Relaxed crystal structures

YNiRh2Si2 (Imma), relaxed in r2SCAN:
{"group": "Imma", "cell": {"a": 7.13, "b": 9.067, "c": 5.562}, "sites": [["Y", "4e", 0, 0.25, 0.7142], ["Ni", "4c", 0.25, 0.25, 0.25], ["Rh", "8f", 0.2827, 0, 0], ["Si", "8h", 0, 0.0879, 0.1979]]}

Ca2NiRhSn2 (Pmc21), relaxed in r2SCAN:
{"group": "Pmc2_1", "cell": {"a": 4.545, "b": 7.647, "c": 7.369}, "sites": [["Ca", "2a", 0, 0.0618, 0], ["Ca", "2b", 0.5, 0.4326, 0.0378], ["Ni", "2a", 0, 0.3491, 0.702], ["Rh", "2b", 0.5, 0.1515, 0.3194], ["Sn", "2a", 0, 0.339, 0.3439], ["Sn", "2b", 0.5, 0.1766, 0.6894]]}

NiCoAs2S2 (P21), relaxed in r2SCAN:
{"group": "P2_1", "cell": {"a": 5.633, "b": 5.637, "c": 5.629, "beta": 90.04}, "sites": [["Ni", "2a", 0.0061, 0, 0.2437], ["Co", "2a", 0.4953, 0.9885, 0.7443], ["As", "2a", 0.1238, 0.6103, 0.366], ["As", "2a", 0.3858, 0.3721, 0.8716], ["S", "2a", 0.1209, 0.8813, 0.8622], ["S", "2a", 0.3891, 0.1124, 0.3692]]}

Ce2NiPtSn2 (Pmc21), relaxed in r2SCAN:
{"group": "Pmc2_1", "cell": {"a": 4.604, "b": 7.872, "c": 7.486}, "sites": [["Ce", "2a", 0, 0.0492, 0], ["Ce", "2b", 0.5, 0.4492, 0.0316], ["Ni", "2a", 0, 0.3372, 0.7086], ["Pt", "2b", 0.5, 0.1615, 0.2967], ["Sn", "2a", 0, 0.3462, 0.3368], ["Sn", "2b", 0.5, 0.1752, 0.6985]]}

Y2NiZnSi2 (P-6m2), relaxed in r2SCAN:
{"group": "P-6m2", "cell": {"a": 4.054, "c": 7.948}, "sites": [["Y", "2g", 0, 0, 0.2329], ["Ni", "1c", "1/3", "2/3", 0], ["Si", "1e", "2/3", "1/3", 0], ["Zn", "1f", "2/3", "1/3", 0.5], ["Si", "1d", "1/3", "2/3", 0.5]]}

Y2NiZnSi2 (P-6m2), relaxed in r2SCAN:
{"group": "P-6m2", "cell": {"a": 4.016, "c": 8.144}, "sites": [["Y", "2g", 0, 0, 0.2373], ["Ni", "1c", "1/3", "2/3", 0], ["Si", "1e", "2/3", "1/3", 0], ["Zn", "1d", "1/3", "2/3", 0.5], ["Si", "1f", "2/3", "1/3", 0.5]]}
